Relaxed structures from a DFT study of Ti on Hf's site in HfO2 (Pca21)

They can include metastable forms and reference structures, such as a clean host or a free molecule. Learned potentials proposed many of the starting structures, and made any amorphous part.

A periodic cell (Hf47O96Ti, charge -2, net moment 2 μB), relaxed in DD-r2SCAN (21.2% exact exchange):
144
Lattice="-5.2256 -10.0338 5.043 -5.2256 5.0169 -10.086 5.2256 -5.0169 -10.086" pbc="T T T"
Hf -0.176 -1.132 -17.681
O -1.401 -4.828 -16.39
O -1.389 0.205 -16.376
O -0.699 -2.153 -15.827
Hf -2.462 -6.204 -15.131
Hf 0.166 -3.843 -15.127
Hf -2.435 -1.164 -15.123
O -3.833 -5.208 -13.87
O -1.215 -4.813 -13.86
O -3.827 -0.19 -13.863
O -1.215 0.195 -13.86
O -1.911 -7.18 -13.316
O -4.53 -2.86 -13.304
O 0.685 -2.861 -13.312
O -1.924 -2.152 -13.302
O -4.501 -7.869 -13.197
Hf -2.815 -8.875 -12.613
Hf -5.394 -6.206 -12.603
Hf -0.177 -6.188 -12.606
Hf -2.786 -3.853 -12.606
Hf 2.452 -3.859 -12.594
Hf -0.166 -1.169 -12.603
Hf -2.789 1.178 -12.589
O 3.77 -4.9 -11.399
O -4.015 -10.233 -11.324
O -1.394 -9.839 -11.346
O -4.009 -5.215 -11.343
O 1.186 -5.205 -11.346
O -1.409 -4.827 -11.343
O -4.012 -0.204 -11.344
O -1.394 0.189 -11.348
O -5.915 -7.157 -10.759
O -0.696 -7.171 -10.779
O -3.31 -2.867 -10.784
O 1.897 -2.869 -10.787
O -5.917 -2.162 -10.795
O -0.703 -2.157 -10.791
O -3.288 -7.9 -10.735
O -3.29 2.117 -10.749
Hf -2.442 -11.199 -10.084
Hf -5.055 -8.862 -10.078
Hf 0.17 -8.874 -10.075
Hf -2.447 -6.193 -10.077
Hf 2.794 -6.165 -10.079
Hf -5.067 -3.856 -10.08
Hf 0.16 -3.853 -10.086
Hf -2.447 -1.168 -10.086
Hf -5.057 1.168 -10.069
O -3.833 -10.23 -8.819
O -1.218 -9.849 -8.817
O -3.834 -5.214 -8.823
O 1.358 -5.225 -8.829
O -6.443 -4.834 -8.825
O -1.231 -4.82 -8.822
O 3.927 -4.839 -8.799
O -3.828 -0.209 -8.819
O -6.436 0.18 -8.823
O -1.219 0.19 -8.835
O -1.929 -12.199 -8.285
O -4.538 -7.879 -8.251
O 0.687 -7.876 -8.258
O -7.15 -7.17 -8.255
O -1.919 -7.164 -8.25
O 3.315 -7.198 -8.274
O -4.524 -2.867 -8.265
O 0.696 -2.867 -8.271
O -7.118 -2.174 -8.288
O -1.913 -2.16 -8.274
O -4.545 2.136 -8.249
Hf -2.782 -8.867 -7.563
Hf 2.444 -8.867 -7.559
Hf -5.402 -6.179 -7.554
Hf -0.167 -6.179 -7.558
Hf 2.454 -3.865 -7.582
Hf -2.781 -3.85 -7.562
Hf -5.396 -1.175 -7.556
Hf -0.163 -1.167 -7.576
Hf -2.79 1.177 -7.563
Hf -0.182 -11.243 -7.514
Hf -8.048 -3.844 -7.527
O -4.007 -10.225 -6.308
O 1.207 -10.196 -6.306
O -1.402 -9.786 -6.298
O -9.138 -5.304 -6.339
O -3.995 -5.212 -6.303
O 1.226 -5.204 -6.303
O -6.585 -4.795 -6.302
O -1.388 -4.813 -6.301
O -4.007 -0.192 -6.3
O -1.393 0.189 -6.32
O -0.744 -12.139 -5.782
O -3.301 -2.859 -5.751
O -8.506 -2.798 -5.831
O -0.687 -2.154 -5.758
O -3.311 -7.868 -5.744
O 1.916 -7.865 -5.739
O -5.927 -7.168 -5.748
O -0.687 -7.152 -5.732
O 1.925 -2.861 -5.731
O -5.893 -2.138 -5.73
O -3.306 2.152 -5.741
Ti 0.196 -13.896 -4.997
Hf -2.411 -11.225 -5.05
Hf -5.057 -8.861 -5.044
Hf 0.163 -8.863 -5.042
Hf -7.694 -6.158 -5.046
Hf -2.439 -6.179 -5.038
Hf -5.055 -3.846 -5.041
Hf 0.18 -3.833 -5.029
Hf -2.434 -1.165 -5.038
O -3.841 -10.223 -3.789
O -1.218 -9.836 -3.782
O -3.826 -5.202 -3.782
O -6.448 -4.824 -3.789
O -1.212 -4.825 -3.78
O -3.827 -0.198 -3.779
O -1.214 0.202 -3.803
O -9.053 -5.281 -3.729
O -1.931 -12.173 -3.2
O -4.526 -7.872 -3.235
O -7.134 -7.185 -3.217
O -1.915 -7.175 -3.231
O -4.529 -2.861 -3.221
O 0.695 -2.857 -3.208
O -1.907 -2.17 -3.249
Hf -2.78 -8.876 -2.534
Hf -5.405 -6.183 -2.523
Hf -0.172 -6.186 -2.517
Hf -2.779 -3.837 -2.508
Hf -0.162 -1.131 -2.484
O -4.004 -10.231 -1.277
O -1.4 -9.832 -1.256
O -4.015 -5.214 -1.261
O -1.403 -4.837 -1.257
O -3.308 -7.875 -0.734
O -5.928 -7.175 -0.72
O -3.315 -2.858 -0.707
O -0.695 -2.181 -0.702
Hf -2.447 -11.195 0.009
Hf -5.053 -8.864 -0.016
Hf -2.449 -6.198 0.013
O -3.848 -10.215 1.236
O -3.81 -5.192 1.256
O -4.517 -7.847 1.75

A periodic cell (Hf47O96Ti), relaxed in r2SCAN:
144
Lattice="-5.2462 -10.0603 5.0588 -5.2462 5.0301 -10.1176 5.2462 -5.0301 -10.1176" pbc="T T T"
Hf -0.173 -1.173 -17.695
O -1.409 -4.833 -16.451
O -1.416 0.191 -16.427
O -0.707 -2.165 -15.865
Hf 0.165 -3.867 -15.173
Hf -2.466 -1.183 -15.178
Hf -2.446 -6.18 -15.15
O -3.771 -5.15 -13.857
O -1.18 -4.869 -13.94
O -3.835 -0.215 -13.9
O -1.22 0.121 -13.895
O -4.537 -7.872 -13.372
O -1.919 -7.209 -13.355
O 0.696 -2.866 -13.352
O -4.521 -2.883 -13.309
O -1.966 -2.297 -13.301
Hf -0.184 -6.18 -12.657
Hf -2.796 -8.885 -12.64
Hf -5.397 -6.192 -12.632
Hf 2.458 -3.857 -12.643
Ti -2.837 -3.795 -12.616
Hf -0.16 -1.194 -12.618
Hf -2.796 1.166 -12.638
O -4.039 -10.251 -11.373
O -1.41 -9.859 -11.377
O -4.035 -5.216 -11.375
O 1.201 -5.215 -11.381
O -1.463 -4.783 -11.444
O 3.835 -4.839 -11.378
O -4.035 -0.195 -11.374
O -1.418 0.188 -11.375
O -3.308 -2.88 -10.894
O -3.335 -7.892 -10.824
O -5.943 -7.198 -10.825
O -0.709 -7.165 -10.824
O 1.922 -2.861 -10.826
O -5.943 -2.161 -10.823
O -0.687 -2.142 -10.793
O -3.325 2.167 -10.828
Hf -2.466 -6.172 -10.152
Hf -2.454 -11.232 -10.112
Hf -5.081 -8.895 -10.1
Hf 0.16 -8.872 -10.118
Hf 2.788 -6.199 -10.112
Hf -5.078 -3.863 -10.129
Hf 0.159 -3.854 -10.124
Hf -2.46 -1.18 -10.116
Hf -5.079 1.175 -10.113
O -3.843 -5.226 -8.852
O 1.401 -5.223 -8.851
O -6.458 -4.841 -8.851
O -1.225 -4.835 -8.876
O -3.838 -0.189 -8.851
O -6.465 0.195 -8.855
O -1.217 0.192 -8.85
O -3.834 -10.256 -8.845
O -1.214 -9.862 -8.848
O 4.032 -4.834 -8.844
O -1.922 -12.223 -8.295
O -4.558 -7.908 -8.286
O 0.694 -7.893 -8.3
O -7.163 -7.216 -8.307
O -1.932 -7.187 -8.298
O 3.319 -7.194 -8.292
O -4.533 -2.853 -8.328
O 0.697 -2.869 -8.295
O -7.167 -2.167 -8.304
O -1.927 -2.169 -8.3
O -4.551 2.167 -8.292
Hf -0.17 -11.226 -7.581
Hf -2.787 -8.882 -7.586
Hf 2.449 -8.888 -7.586
Hf -5.416 -6.204 -7.585
Hf -0.178 -6.204 -7.595
Hf -8.039 -3.85 -7.578
Hf -2.798 -3.86 -7.589
Hf 2.453 -3.855 -7.587
Hf -5.418 -1.173 -7.59
Hf -0.17 -1.174 -7.589
Hf -2.794 1.173 -7.582
O -4.035 -10.257 -6.323
O 1.213 -10.259 -6.293
O -1.407 -9.863 -6.315
O -9.278 -5.224 -6.316
O -4.033 -5.223 -6.321
O 1.219 -5.233 -6.317
O -6.655 -4.842 -6.321
O -1.405 -4.838 -6.332
O -4.031 -0.198 -6.322
O -1.406 0.193 -6.32
O -0.702 -12.229 -5.77
O -3.322 -7.897 -5.763
O 1.92 -7.892 -5.778
O -5.949 -7.199 -5.766
O -0.69 -7.194 -5.757
O -8.564 -2.861 -5.762
O -3.323 -2.866 -5.773
O 1.923 -2.87 -5.763
O -5.947 -2.169 -5.781
O -0.698 -2.17 -5.77
O -3.32 2.168 -5.767
Hf 0.176 -13.913 -5.056
Hf -2.445 -11.235 -5.052
Hf -5.078 -8.889 -5.055
Hf -7.7 -6.201 -5.052
Hf -2.449 -6.204 -5.058
Hf -5.08 -3.852 -5.053
Hf 0.169 -3.86 -5.058
Hf -2.452 -1.173 -5.057
Hf 0.19 -8.882 -5.029
O -3.834 -10.253 -3.792
O -1.194 -9.876 -3.786
O -9.088 -5.221 -3.784
O -3.835 -5.226 -3.789
O -6.461 -4.84 -3.79
O -1.214 -4.84 -3.795
O -3.82 -0.187 -3.791
O -1.207 0.192 -3.789
O -1.922 -12.224 -3.231
O -4.546 -7.895 -3.237
O -7.17 -7.195 -3.235
O -1.91 -7.207 -3.243
O -4.545 -2.855 -3.244
O 0.699 -2.874 -3.236
O -1.919 -2.167 -3.239
Hf -2.793 -8.89 -2.526
Hf -5.415 -6.202 -2.524
Hf -0.169 -6.205 -2.521
Hf -2.798 -3.853 -2.528
Hf -0.168 -1.175 -2.525
O -4.03 -10.257 -1.261
O -1.41 -9.865 -1.26
O -4.036 -5.216 -1.257
O -1.41 -4.836 -1.266
O -3.321 -7.893 -0.714
O -5.943 -7.193 -0.706
O -3.328 -2.859 -0.708
O -0.703 -2.164 -0.705
Hf -2.452 -11.235 0.003
Hf -5.074 -8.887 0.005
Hf -2.457 -6.199 0.003
O -3.833 -10.256 1.272
O -3.843 -5.222 1.274
O -4.546 -7.892 1.822

A periodic cell (Hf47O96Ti, charge -1, net moment 1 μB), relaxed in r2SCAN:
144
Lattice="-5.2462 -10.0603 5.0588 -5.2462 5.0301 -10.1176 5.2462 -5.0301 -10.1176" pbc="T T T"
Hf -0.169 -1.17 -17.714
O -1.406 0.194 -16.45
O -1.402 -4.832 -16.436
O -0.695 -2.163 -15.891
Hf -2.45 -6.2 -15.172
Hf 0.177 -3.848 -15.167
Hf -2.448 -1.169 -15.174
O -3.838 -5.221 -13.906
O -1.214 -4.838 -13.907
O -3.838 -0.197 -13.908
O -1.214 0.2 -13.926
O -4.55 -7.895 -13.357
O -1.925 -7.197 -13.354
O -4.55 -2.867 -13.351
O -1.921 -2.168 -13.364
O 0.696 -2.862 -13.344
Hf -2.792 -8.897 -12.653
Hf -5.422 -6.199 -12.648
Hf -0.173 -6.202 -12.641
Hf 2.446 -3.853 -12.642
Hf -2.792 -3.848 -12.636
Hf -0.166 -1.141 -12.62
Hf -2.785 1.164 -12.64
O -4.027 -10.258 -11.387
O -1.408 -9.858 -11.374
O -4.034 -5.227 -11.375
O 1.214 -5.228 -11.378
O -1.412 -4.842 -11.375
O 3.839 -4.837 -11.385
O -4.045 -0.191 -11.379
O -1.435 0.16 -11.418
O -3.32 -7.895 -10.837
O -5.947 -7.195 -10.833
O -0.697 -7.193 -10.816
O -3.324 -2.861 -10.823
O 1.933 -2.881 -10.811
O -5.943 -2.161 -10.814
O -0.699 -2.176 -10.823
O -3.336 2.157 -10.82
Hf -2.452 -11.229 -10.113
Hf -5.073 -8.889 -10.127
Hf 0.163 -8.893 -10.113
Hf -2.46 -6.208 -10.105
Hf 2.79 -6.199 -10.118
Hf -5.074 -3.862 -10.107
Hf 0.169 -3.856 -10.11
Hf -2.439 -1.146 -10.124
Hf -5.083 1.171 -10.117
O -3.846 -10.251 -8.857
O 4.027 -4.833 -8.858
O -3.853 -0.2 -8.854
O -1.236 0.222 -8.876
O -1.218 -9.87 -8.846
O -3.832 -5.218 -8.845
O 1.406 -5.227 -8.846
O -6.458 -4.847 -8.839
O -1.214 -4.836 -8.845
O -6.47 0.195 -8.847
O -1.927 -12.222 -8.287
O -4.543 -7.885 -8.325
O 0.698 -7.899 -8.29
O -7.178 -7.198 -8.298
O -1.926 -7.197 -8.284
O 3.321 -7.195 -8.299
O -4.551 -2.867 -8.284
O 0.695 -2.859 -8.295
O -7.171 -2.166 -8.288
O -1.923 -2.157 -8.295
O -4.549 2.161 -8.296
Hf -0.172 -11.233 -7.583
Hf -2.823 -8.892 -7.556
Hf 2.453 -8.888 -7.585
Hf -0.176 -6.205 -7.58
Hf -8.036 -3.867 -7.583
Hf -2.79 -3.853 -7.584
Hf 2.446 -3.849 -7.587
Hf -5.414 -1.169 -7.585
Hf -0.175 -1.134 -7.626
Hf -2.784 1.165 -7.603
Hf -5.425 -6.238 -7.55
O -3.998 -10.28 -6.322
O 1.225 -10.258 -6.319
O -1.389 -9.858 -6.32
O -9.274 -5.227 -6.327
O -4.033 -5.227 -6.315
O 1.212 -5.221 -6.319
O -6.652 -4.839 -6.31
O -1.414 -4.841 -6.317
O -4.023 -0.193 -6.322
O -1.399 0.202 -6.329
O -0.7 -12.222 -5.764
O -3.323 -7.908 -5.758
O 1.926 -7.895 -5.767
O -5.962 -7.231 -5.755
O -0.694 -7.191 -5.755
O -8.563 -2.866 -5.763
O -3.322 -2.865 -5.76
O 1.928 -2.869 -5.759
O -5.942 -2.162 -5.761
O -0.698 -2.158 -5.774
O -3.314 2.161 -5.757
Hf 0.172 -13.919 -5.062
Hf -2.472 -11.214 -5.066
Hf 0.171 -8.89 -5.056
Hf -7.674 -6.232 -5.052
Hf -2.467 -6.221 -5.054
Hf -5.077 -3.861 -5.054
Hf 0.163 -3.85 -5.057
Hf -2.446 -1.17 -5.063
Ti -5.034 -8.873 -5.019
O -3.852 -10.246 -3.8
O -1.223 -9.862 -3.795
O -9.089 -5.226 -3.799
O -3.837 -5.219 -3.79
O -6.458 -4.835 -3.787
O -1.216 -4.832 -3.788
O -3.838 -0.195 -3.79
O -1.216 0.195 -3.797
O -1.932 -12.216 -3.229
O -4.536 -7.886 -3.212
O -7.186 -7.174 -3.205
O -1.922 -7.19 -3.228
O -4.55 -2.866 -3.231
O 0.69 -2.865 -3.237
O -1.929 -2.162 -3.238
Hf -2.813 -8.886 -2.54
Hf -5.41 -6.217 -2.528
Hf -0.171 -6.201 -2.528
Hf -2.794 -3.858 -2.527
Hf -0.168 -1.172 -2.529
O -4.029 -10.259 -1.267
O -1.406 -9.86 -1.261
O -4.029 -5.227 -1.259
O -1.413 -4.835 -1.259
O -3.317 -7.902 -0.694
O -5.938 -7.186 -0.689
O -3.324 -2.867 -0.703
O -0.704 -2.163 -0.709
Hf -2.449 -11.23 -0.001
Hf -5.072 -8.889 0
Hf -2.453 -6.207 0.004
O -3.838 -10.255 1.263
O -3.841 -5.227 1.27
O -4.547 -7.901 1.83

A periodic cell (Hf47O96Ti, charge -2, net moment 2 μB), relaxed in r2SCAN:
144
Lattice="-5.2462 -10.0603 5.0588 -5.2462 5.0301 -10.1176 5.2462 -5.0301 -10.1176" pbc="T T T"
Hf -0.179 -1.133 -17.74
O -1.411 -4.838 -16.439
O -1.4 0.206 -16.427
O -0.7 -2.159 -15.877
Hf -2.472 -6.219 -15.181
Hf 0.166 -3.852 -15.176
Hf -2.444 -1.168 -15.173
O -3.843 -5.224 -13.91
O -1.216 -4.824 -13.902
O -3.838 -0.191 -13.904
O -1.215 0.197 -13.902
O -1.92 -7.199 -13.358
O 0.687 -2.868 -13.353
O -4.524 -7.893 -13.272
O -4.549 -2.866 -13.346
O -1.933 -2.159 -13.344
Hf -2.829 -8.896 -12.659
Hf -5.414 -6.226 -12.646
Hf -0.178 -6.205 -12.648
Hf -2.797 -3.863 -12.648
Hf 2.462 -3.87 -12.638
Hf -0.167 -1.173 -12.645
Hf -2.802 1.182 -12.63
O -4.035 -10.26 -11.359
O -1.405 -9.861 -11.38
O -4.031 -5.23 -11.377
O 1.19 -5.222 -11.38
O 3.791 -4.9 -11.427
O -1.418 -4.838 -11.377
O -4.033 -0.206 -11.376
O -1.405 0.19 -11.382
O -3.307 -7.913 -10.783
O -5.938 -7.18 -10.797
O -0.698 -7.192 -10.814
O -3.321 -2.873 -10.817
O 1.908 -2.878 -10.82
O -5.939 -2.168 -10.828
O -0.703 -2.164 -10.824
O -3.302 2.126 -10.784
Hf -2.45 -11.228 -10.117
Hf -5.075 -8.886 -10.112
Hf 0.171 -8.897 -10.107
Hf -2.455 -6.21 -10.112
Hf 2.807 -6.179 -10.114
Hf -5.086 -3.867 -10.114
Hf 0.162 -3.863 -10.119
Hf -2.457 -1.171 -10.119
Hf -5.076 1.172 -10.102
O 1.37 -5.241 -8.855
O -6.464 -4.847 -8.851
O -1.22 0.193 -8.861
O -3.842 -10.258 -8.846
O -1.217 -9.875 -8.84
O -3.844 -5.229 -8.848
O -1.231 -4.832 -8.847
O 3.953 -4.833 -8.833
O -3.838 -0.211 -8.844
O -6.457 0.183 -8.848
O -1.938 -12.232 -8.307
O -4.554 -7.898 -8.279
O 0.689 -7.895 -8.283
O -7.178 -7.19 -8.282
O -1.928 -7.187 -8.279
O 3.326 -7.212 -8.301
O -4.544 -2.873 -8.291
O 0.697 -2.872 -8.297
O -7.15 -2.179 -8.311
O -1.922 -2.166 -8.299
O -4.566 2.142 -8.274
Hf -2.792 -8.893 -7.586
Hf 2.453 -8.888 -7.585
Hf -5.423 -6.197 -7.58
Hf -0.169 -6.196 -7.584
Hf -8.082 -3.852 -7.551
Hf -2.792 -3.859 -7.588
Hf 2.462 -3.874 -7.607
Hf -5.419 -1.178 -7.582
Hf -0.165 -1.17 -7.602
Hf -2.803 1.181 -7.589
Hf -0.183 -11.276 -7.535
O -4.028 -10.254 -6.326
O 1.208 -10.226 -6.324
O -1.411 -9.82 -6.312
O -9.182 -5.318 -6.345
O -4.015 -5.227 -6.321
O 1.225 -5.22 -6.32
O -6.615 -4.807 -6.322
O -1.399 -4.824 -6.318
O -4.028 -0.194 -6.317
O -1.403 0.192 -6.337
O -0.733 -12.189 -5.786
O -3.321 -7.889 -5.761
O 1.925 -7.886 -5.757
O -5.948 -7.188 -5.766
O -0.69 -7.175 -5.752
O -3.314 -2.865 -5.769
O -8.547 -2.814 -5.84
O -0.69 -2.16 -5.775
O -5.92 -2.147 -5.75
O -3.317 2.159 -5.757
O 1.934 -2.868 -5.748
Hf -2.417 -11.261 -5.064
Hf -5.075 -8.885 -5.062
Hf 0.165 -8.887 -5.058
Hf -7.721 -6.172 -5.064
Hf -2.448 -6.195 -5.055
Hf -5.075 -3.856 -5.06
Hf -2.444 -1.169 -5.056
Ti 0.212 -13.937 -5.015
Hf 0.181 -3.843 -5.046
O -3.85 -10.253 -3.8
O -1.216 -9.862 -3.789
O -3.837 -5.218 -3.791
O -6.472 -4.834 -3.799
O -1.212 -4.836 -3.789
O -3.838 -0.201 -3.789
O -1.215 0.205 -3.812
O -9.095 -5.298 -3.741
O -1.917 -2.174 -3.256
O -1.941 -12.205 -3.208
O -4.546 -7.892 -3.245
O -7.166 -7.202 -3.225
O -1.924 -7.196 -3.241
O -4.549 -2.867 -3.231
O 0.695 -2.861 -3.217
Hf -2.791 -8.9 -2.544
Hf -5.427 -6.199 -2.532
Hf -0.174 -6.202 -2.526
Hf -2.791 -3.846 -2.517
Hf -0.164 -1.13 -2.493
O -4.024 -10.261 -1.277
O -1.41 -9.857 -1.258
O -4.037 -5.229 -1.262
O -1.414 -4.848 -1.259
O -3.318 -7.896 -0.737
O -5.95 -7.194 -0.722
O -3.327 -2.863 -0.708
O -0.698 -2.186 -0.704
Hf -2.455 -11.225 0.007
Hf -5.072 -8.887 -0.019
Hf -2.459 -6.214 0.012
O -3.859 -10.243 1.246
O -3.821 -5.207 1.263
O -4.536 -7.865 1.751
